Relaxed surfaces of AgLi3Na4Te8Ba8F8 (P-42m)

Miller indices refer to the conventional cell with roughly a = 6.5 Å, c = 19.6 Å. A slab's termination, or an adsorbate's site, needn't be the most stable one. Unless it was free, the lattice is the bulk crystal's, which may come from another functional.

A (114) slab (4 Ag, 32 Ba, 32 F, 12 Li, 16 Na and 32 Te atoms), relaxed in r2SCAN+rVV10 with the first 64 atoms held:
128
Lattice="9.1512 0 0 0 26.8301 0 0 0 27.803" pbc="T T F"
F 2.288 25.582 11.246
F 6.863 25.582 11.246
Na 2.288 5.612 11.388
Na 6.863 5.612 11.388
Li 2.288 19.027 11.388
Li 6.863 19.027 11.388
F 2.288 12.471 11.529
F 6.863 12.471 11.529
Te 2.289 2.57 11.678
Te 6.862 2.57 11.678
Te 2.245 16.259 11.934
Te 6.906 16.259 11.934
Ba 2.268 23.025 11.989
Ba 6.883 23.025 11.989
Ba 0 26.578 12.164
Ba 4.576 26.568 12.175
Ba 2.295 9.92 12.278
Ba 6.856 9.92 12.278
Ba 4.576 13.482 12.445
Ba 0 13.454 12.474
Te 0 20.206 12.545
Te 4.576 20.264 12.483
Te 0 7.094 12.769
Te 4.576 7.093 12.77
F 0 24.022 12.919
F 4.576 24.012 12.909
Na 0 4.051 13.06
Na 4.576 4.051 13.06
Li 0 17.466 13.06
Ag 4.576 17.466 13.06
F 0 10.911 13.202
F 4.576 10.921 13.212
F 2.288 22.461 14.591
F 6.863 22.461 14.591
Na 2.288 2.491 14.733
Na 6.863 2.491 14.733
Li 2.288 15.906 14.733
Li 6.863 15.906 14.733
F 2.288 9.35 14.875
F 6.863 9.35 14.875
Te 2.287 26.279 15.024
Te 6.864 26.279 15.024
Te 2.33 13.137 15.279
Te 6.821 13.137 15.279
Ba 2.308 19.904 15.334
Ba 6.843 19.904 15.334
Ba 0 23.447 15.521
Ba 4.576 23.457 15.51
Ba 2.28 6.799 15.624
Ba 6.871 6.799 15.624
Ba 4.576 10.333 15.82
Ba 0 10.361 15.79
Te 0 17.143 15.829
Te 4.576 17.084 15.891
Te 0 3.971 16.116
Te 4.576 3.973 16.114
F 0 20.89 16.255
F 4.576 20.901 16.264
Na 0 0.93 16.406
Na 4.576 0.93 16.406
Ag 0 14.345 16.406
Li 4.576 14.345 16.406
F 4.576 7.789 16.548
F 0 7.8 16.557
Na 2.289 8.733 7.81
Na 6.862 8.733 7.81
F 2.291 1.73 8.011
F 6.86 1.73 8.011
F 2.29 15.429 8.289
F 6.861 15.429 8.289
Li 2.248 21.974 8.254
Li 6.903 21.974 8.254
Te 2.288 5.704 8.36
Te 6.863 5.704 8.36
Te 2.323 19.299 8.616
Te 6.828 19.299 8.616
Ba 0 2.957 8.808
Ba 4.576 2.962 8.811
Ba 2.295 26.14 8.773
Ba 6.856 26.14 8.773
Te 0 23.4 9.035
Te 4.576 23.355 9.032
Ba 2.28 13.012 9.052
Ba 6.871 13.012 9.052
Ba 0 16.642 9.08
Te 0 10.294 9.189
Te 4.576 10.296 9.194
Ba 4.576 16.605 9.152
F 0 0.303 9.495
F 4.576 0.307 9.505
Na 0 7.203 9.617
Na 4.576 7.202 9.618
Li 4.576 20.517 9.618
Ag 0 20.511 9.698
F 0 14.019 9.809
F 4.576 14.006 9.806
F 2.287 19.372 17.993
F 6.864 19.372 17.993
Li 2.276 12.894 18.175
Li 6.875 12.894 18.175
Na 2.287 26.171 18.176
Na 6.864 26.171 18.176
F 2.295 6.23 18.294
F 6.856 6.23 18.294
Te 2.29 23.08 18.601
Te 6.861 23.08 18.601
Te 2.223 9.97 18.75
Te 6.928 9.97 18.75
Ba 2.259 16.763 18.674
Ba 6.892 16.763 18.674
Ba 0 20.379 18.735
Ba 4.576 20.36 18.748
Ba 2.298 3.581 18.985
Ba 6.854 3.581 18.985
Ba 0 7.192 19.019
Ba 4.576 7.262 19.033
Ag 4.576 11.386 19.183
Te 0 14.058 19.232
Te 4.576 14.118 19.152
Te 0 0.838 19.432
Te 4.576 0.837 19.435
F 4.576 17.933 19.488
F 0 17.957 19.507
Li 0 11.382 19.616
F 0 4.787 19.788
F 4.576 4.83 19.78
Na 0 24.642 19.983
Na 4.576 24.642 19.988

A (113) slab (3 Ag, 24 Ba, 24 F, 9 Li, 12 Na and 24 Te atoms), relaxed in r2SCAN+rVV10 with the first 40 atoms held:
96
Lattice="9.1512 0 0 4.5756 23.9437 0 0 0 27.1014" pbc="T T F"
F 4.576 17.3 11.54
F 9.151 17.288 11.532
Te 2.33 9.475 11.649
Te 6.821 9.475 11.649
Te 9.151 13.517 11.633
Te 4.576 13.469 11.703
F 2.288 5.668 11.778
F 6.863 5.668 11.778
Ba 9.151 6.797 12.543
Ba 4.576 6.774 12.576
Li 4.576 10.828 12.596
Ag 9.151 10.828 12.596
Na 6.863 22.8 12.596
Na 11.439 22.8 12.596
Ba 2.28 3.247 12.876
Ba 6.871 3.247 12.876
Te 6.862 19.828 13.309
Te 11.44 19.828 13.309
F 6.863 15.988 13.414
F 11.439 15.988 13.414
F 4.576 4.356 13.652
F 9.151 4.368 13.66
Te 4.576 0.517 13.757
Te 9.151 0.515 13.758
Ba 4.576 17.094 14.197
Ba 9.151 17.102 14.185
Li 2.288 9.516 14.47
Li 6.863 9.516 14.47
Ba 6.883 13.559 14.507
Ba 11.419 13.559 14.507
Na 4.576 21.488 14.47
Na 9.151 21.488 14.47
F 4.576 14.665 15.281
F 9.151 14.676 15.289
Te 2.245 6.851 15.398
Te 6.906 6.851 15.398
Te 4.576 10.894 15.382
F 2.288 3.045 15.527
F 6.863 3.045 15.527
Te 9.151 10.845 15.452
Te 6.926 11.995 7.918
Te 11.376 11.995 7.918
F 2.288 8.05 8.115
F 6.863 8.05 8.115
Na 2.287 1.415 8.61
Na 6.864 1.415 8.61
Ba 4.576 9.349 8.693
Ba 9.151 9.356 8.788
Li 9.151 13.046 8.844
Ag 4.576 12.816 9
Ba 2.293 5.797 9.244
Ba 6.859 5.797 9.244
Te 6.864 22.454 9.589
Te 11.438 22.454 9.589
Te 4.576 3.159 9.787
Te 9.151 3.16 9.79
F 6.861 18.474 9.806
F 11.441 18.474 9.806
F 4.576 6.912 9.866
F 9.151 6.903 9.867
Ba 4.576 19.821 10.427
Ba 9.151 19.812 10.429
Na 4.576 0.158 10.635
Na 9.151 0.158 10.634
Li 6.87 12.096 10.651
Li 11.432 12.096 10.651
Ba 6.847 16.201 10.862
Ba 11.455 16.201 10.862
Ba 9.151 4.118 16.199
Ba 4.576 4.155 16.191
Ag 4.576 8.249 16.411
Li 9.151 8.226 16.376
Na 6.863 20.178 16.431
Na 11.439 20.178 16.431
Ba 2.292 0.52 16.637
Ba 6.859 0.52 16.637
F 6.866 13.426 17.205
F 11.436 13.426 17.205
F 4.576 1.884 17.258
F 9.151 1.856 17.268
Te 6.864 17.172 17.281
Te 11.439 17.172 17.281
Te 4.576 21.828 17.478
Te 9.151 21.828 17.479
Ba 4.576 14.528 17.812
Ba 9.151 14.528 17.828
Li 2.307 7.348 18.209
Li 6.844 7.348 18.209
Ba 2.3 10.962 18.313
Ba 6.852 10.962 18.313
Na 4.576 18.918 18.454
Na 9.151 18.918 18.454
F 4.576 12.264 18.941
F 9.151 12.261 18.936
Te 9.151 8.323 19.049
Te 4.576 8.303 19.191

A (112) slab (3 Ag, 24 Ba, 24 F, 9 Li, 12 Na and 24 Te atoms), relaxed in r2SCAN+rVV10 with the first 32 atoms held:
96
Lattice="9.1512 0 0 0 21.6477 0 0 0 27.513" pbc="T T F"
Ba 2.268 20.8 12.047
Ba 6.883 20.8 12.047
Ba 2.28 10.361 12.226
Ba 6.871 10.361 12.226
F 0 0.388 12.623
F 4.576 0.375 12.617
Na 2.288 5.988 12.711
Na 6.863 5.988 12.711
Li 2.288 16.812 12.711
Li 6.863 16.812 12.711
F 0 11.601 12.805
F 4.576 11.588 12.799
Te 0 18.291 13.448
Te 4.576 18.327 13.37
Te 0 7.824 13.568
Te 4.576 7.825 13.566
Te 2.287 3.185 13.928
Te 6.864 3.185 13.928
Te 2.245 14.348 14.086
Te 6.906 14.348 14.086
F 2.288 21.069 14.696
F 6.863 21.069 14.696
Na 0 5.021 14.784
Na 4.576 5.021 14.784
Li 0 15.845 14.784
Ag 4.576 15.845 14.784
F 2.288 10.621 14.872
F 6.863 10.621 14.872
Ba 0 0.646 15.276
Ba 4.576 0.652 15.262
Ba 4.576 11.865 15.43
Ba 0 11.848 15.466
Ba 2.292 1.148 8.24
Ba 6.859 1.148 8.24
Na 2.286 7.86 8.329
Na 6.865 7.86 8.329
Ba 2.294 12.374 8.403
Ba 6.857 12.374 8.403
F 0 2.077 8.582
F 4.576 2.081 8.591
F 0 13.301 8.776
F 4.576 13.309 8.822
Li 2.25 18.634 8.801
Li 6.902 18.634 8.801
Te 0 9.743 9.139
Te 4.576 9.738 9.125
Te 0 20.197 9.089
Te 4.576 20.157 9.095
Te 2.288 5.115 9.739
Te 6.863 5.115 9.739
Te 2.324 16.199 9.932
Te 6.828 16.199 9.932
Na 0 6.938 10.52
Na 4.576 6.938 10.521
Li 4.576 17.671 10.547
Ag 0 17.674 10.645
F 2.285 1.389 10.678
F 6.866 1.389 10.678
F 2.287 12.562 10.855
F 6.864 12.562 10.855
Ba 4.576 2.746 11.195
Ba 0 2.757 11.185
Ba 0 13.931 11.363
Ba 4.576 13.909 11.431
Ba 2.316 18.741 16.097
Ba 6.836 18.741 16.097
Ba 2.275 8.263 16.309
Ba 6.876 8.263 16.309
F 0 20.076 16.637
F 4.576 20.099 16.643
F 0 9.632 16.841
F 4.576 9.615 16.815
Li 2.302 15.006 16.942
Li 6.849 15.006 16.942
Na 2.292 4.074 16.973
Na 6.859 4.074 16.973
Te 0 16.478 17.518
Te 4.576 16.451 17.604
Te 0 5.879 17.739
Te 4.576 5.911 17.77
Te 2.289 1.272 18.361
Te 6.862 1.272 18.361
Te 2.37 12.447 18.4
Te 6.781 12.447 18.4
Ag 0 13.884 18.375
F 2.292 19.363 18.694
F 6.859 19.363 18.694
Li 4.576 14.037 18.782
F 2.251 8.913 18.917
F 6.901 8.913 18.917
Ba 0 20.283 19.087
Ba 4.576 20.298 19.101
Na 0 3.152 19.163
Na 4.576 3.155 19.171
Ba 4.576 9.745 19.259
Ba 0 9.949 19.274

A (102) slab (2 Ag, 16 Ba, 16 F, 6 Li, 8 Na and 16 Te atoms), relaxed in r2SCAN+rVV10 with the first 32 atoms held:
64
Lattice="6.4709 0 0 0 23.5025 0 0 0 25.3397" pbc="T T F"
Ba 1.623 0.595 10.61
Ba 1.604 12.71 10.827
Te 4.823 18.662 10.858
Te 4.854 7.206 11.09
F 0 22.078 11.209
F 3.235 22.067 11.202
Na 0 4.625 11.324
Na 3.235 4.625 11.324
Ag 0 16.376 11.324
Li 3.235 16.376 11.324
F 0 10.674 11.438
F 3.235 10.686 11.446
Te 4.854 2.043 11.558
Te 4.823 14.09 11.79
Ba 1.604 20.042 11.821
Ba 1.623 8.655 12.038
Ba 4.848 22.321 13.301
Ba 4.867 10.913 13.551
Te 1.648 16.847 13.609
Te 1.617 5.426 13.789
F 0 20.297 13.91
F 3.235 20.297 13.91
Na 0 2.843 14.025
Na 3.235 2.843 14.025
Li 0 14.595 14.025
Li 3.235 14.595 14.025
F 0 8.892 14.139
F 3.235 8.892 14.139
Te 1.617 0.261 14.26
Te 1.648 12.342 14.44
Ba 4.867 18.276 14.498
Ba 4.848 6.868 14.748
Ba 4.856 2.319 8.204
Te 1.605 20.434 8.229
Te 1.617 9.19 8.356
Ba 4.874 14.447 8.448
Na 0.097 6.714 8.575
Na 3.139 6.714 8.573
F 3.403 0.423 8.684
F 6.308 0.424 8.688
Te 1.619 4.009 8.712
Li 3.017 18.304 8.79
F 3.412 12.55 8.922
F 6.305 12.541 8.922
Li 0.228 18.28 8.869
Te 1.644 15.934 8.979
Ba 4.855 21.812 9.124
Ba 4.846 10.441 9.364
Ba 1.626 20.53 15.991
Ba 1.591 9.197 16.218
Ag 6.149 12.673 16.332
Te 4.799 15.096 16.339
F 0.156 18.443 16.436
F 3.049 18.409 16.42
Te 4.852 3.472 16.638
Li 3.423 12.674 16.605
F 0.16 7.064 16.66
F 3.058 7.082 16.663
Na 3.331 0.762 16.776
Na 6.374 0.763 16.775
Ba 1.57 16.536 16.964
Te 4.855 21.789 16.994
Ba 1.618 5.174 17.144
Te 4.824 10.479 17.221

A (110) slab (6 Ag, 48 Ba, 48 F, 18 Li, 24 Na and 48 Te atoms), relaxed in r2SCAN+rVV10 with the first 96 atoms held:
192
Lattice="9.1512 0 0 0 39.2367 0 0 0 29.6121" pbc="T T F"
Li 2.288 0 12.518
Li 6.863 0 12.518
Te 4.576 1.652 12.476
F 2.288 4.697 12.518
F 6.863 4.697 12.518
Ba 0 6.052 12.526
Ba 4.576 6.052 12.511
Na 2.288 9.809 12.518
Na 6.863 9.809 12.518
Te 0 11.835 12.517
Te 4.576 11.835 12.519
F 2.288 14.922 12.518
F 6.863 14.922 12.518
Ba 0 16.285 12.498
Ba 4.576 16.285 12.538
Li 2.288 19.618 12.518
Li 6.863 19.618 12.518
Te 4.576 21.27 12.476
F 2.288 24.315 12.518
F 6.863 24.315 12.518
Ba 0 25.67 12.526
Ba 4.576 25.67 12.511
Na 2.288 29.428 12.518
Na 6.863 29.428 12.518
Te 0 31.453 12.517
Te 4.576 31.453 12.519
F 2.288 34.54 12.518
F 6.863 34.54 12.518
Ba 0 35.903 12.498
Ba 4.576 35.903 12.538
Te 0 1.652 12.561
Te 0 21.27 12.561
Li 0 0 14.806
Ag 4.576 0 14.806
Ba 2.308 3.334 14.806
Ba 6.843 3.334 14.806
F 0 4.683 14.806
F 4.576 4.697 14.806
Te 2.289 7.783 14.806
Te 6.862 7.783 14.806
Na 0 9.809 14.806
Na 4.576 9.809 14.806
Ba 2.28 13.567 14.806
Ba 6.871 13.567 14.806
F 0 14.936 14.806
F 4.576 14.921 14.806
Te 2.245 17.967 14.806
Te 6.906 17.967 14.806
Li 0 19.618 14.806
Ag 4.576 19.618 14.806
Ba 2.308 22.952 14.806
Ba 6.843 22.952 14.806
F 0 24.301 14.806
F 4.576 24.315 14.806
Te 2.289 27.402 14.806
Te 6.862 27.402 14.806
Na 0 29.428 14.806
Na 4.576 29.428 14.806
Ba 2.28 33.185 14.806
Ba 6.871 33.185 14.806
F 4.576 34.54 14.806
F 0 34.554 14.806
Te 2.245 37.585 14.806
Te 6.906 37.585 14.806
Li 2.288 0 17.094
Li 6.863 0 17.094
Te 0 1.652 17.051
Te 4.576 1.652 17.137
F 2.288 4.697 17.094
F 6.863 4.697 17.094
Ba 0 6.052 17.086
Ba 4.576 6.052 17.101
Na 2.288 9.809 17.094
Na 6.863 9.809 17.094
Te 0 11.835 17.095
Te 4.576 11.835 17.093
F 2.288 14.922 17.094
F 6.863 14.922 17.094
Ba 0 16.285 17.114
Ba 4.576 16.285 17.074
Li 2.288 19.618 17.094
Li 6.863 19.618 17.094
Te 0 21.27 17.051
Te 4.576 21.27 17.137
F 2.288 24.315 17.094
F 6.863 24.315 17.094
Ba 0 25.67 17.086
Ba 4.576 25.67 17.101
Na 2.288 29.428 17.094
Na 6.863 29.428 17.094
Te 0 31.453 17.095
Te 4.576 31.453 17.093
F 2.288 34.54 17.094
F 6.863 34.54 17.094
Ba 0 35.903 17.114
Ba 4.576 35.903 17.074
Na 2.287 10.37 7.493
Na 6.864 10.37 7.493
Te 0 12.178 7.862
Te 4.576 12.196 7.851
Te 0 1.681 7.992
Te 4.576 1.637 8.077
Ba 4.576 15.872 8.056
Ba 0 16.038 8.132
Li 2.258 0.144 8.173
Li 6.894 0.144 8.173
F 2.275 4.789 8.176
F 6.876 4.789 8.176
Ba 0 5.738 8.162
Ba 4.576 5.677 8.154
F 2.259 15.095 8.186
F 6.892 15.095 8.186
Te 2.296 7.97 9.872
Te 6.856 7.97 9.872
Na 0 9.968 9.965
Na 4.576 9.981 9.966
Te 2.36 18.153 9.967
Te 6.791 18.153 9.967
Na 0 28.98 9.986
Na 4.576 28.977 9.983
Li 4.576 39.044 10.14
Ag 0 39.123 10.198
Ba 2.263 3.114 10.25
Ba 6.888 3.114 10.25
Ba 2.281 13.425 10.257
Ba 6.87 13.425 10.257
F 0 14.936 10.34
F 4.576 14.932 10.345
F 4.576 24.035 10.314
F 0 24.053 10.333
Te 2.286 27.232 10.297
Te 6.865 27.232 10.297
F 0 34.288 10.322
F 4.576 34.306 10.344
Te 2.313 37.453 10.3
Te 6.838 37.453 10.3
F 4.576 4.65 10.378
F 0 4.671 10.374
Li 4.576 19.512 10.448
Ba 2.278 23.121 10.359
Ba 6.873 23.121 10.359
Ba 2.291 33.374 10.385
Ba 6.86 33.374 10.385
Ag 0 19.377 10.588
Ag 0 38.995 19.024
Ba 2.291 13.756 19.227
Ba 6.86 13.756 19.227
F 0 24.289 19.238
F 4.576 24.268 19.234
Li 4.576 39.131 19.165
Ba 2.278 3.503 19.253
Ba 6.873 3.503 19.253
F 0 4.435 19.28
F 4.576 4.417 19.298
Te 2.286 7.613 19.315
Te 6.865 7.613 19.315
F 0 14.67 19.29
F 4.576 14.688 19.268
Te 2.313 17.835 19.312
Te 6.838 17.835 19.312
F 0 34.554 19.272
F 4.576 34.551 19.267
Ag 0 19.504 19.414
Ba 2.263 22.733 19.362
Ba 6.888 22.733 19.362
Ba 2.281 33.043 19.355
Ba 6.87 33.043 19.355
Li 4.576 19.426 19.472
Na 0 9.362 19.627
Na 4.576 9.359 19.629
Na 0 29.587 19.647
Na 4.576 29.599 19.646
Te 2.36 37.771 19.646
Te 6.791 37.771 19.646
Te 2.296 27.588 19.74
Te 6.856 27.588 19.74
Li 2.258 19.763 21.439
Li 6.894 19.763 21.439
F 2.275 24.407 21.436
F 6.876 24.407 21.436
Ba 0 25.356 21.45
F 2.259 34.713 21.426
F 6.892 34.713 21.426
Te 4.576 21.255 21.535
Ba 4.576 25.295 21.458
Ba 0 35.656 21.48
Te 0 21.3 21.62
Ba 4.576 35.491 21.556
Te 0 31.796 21.75
Te 4.576 31.815 21.762
Na 2.287 29.988 22.119
Na 6.864 29.988 22.119
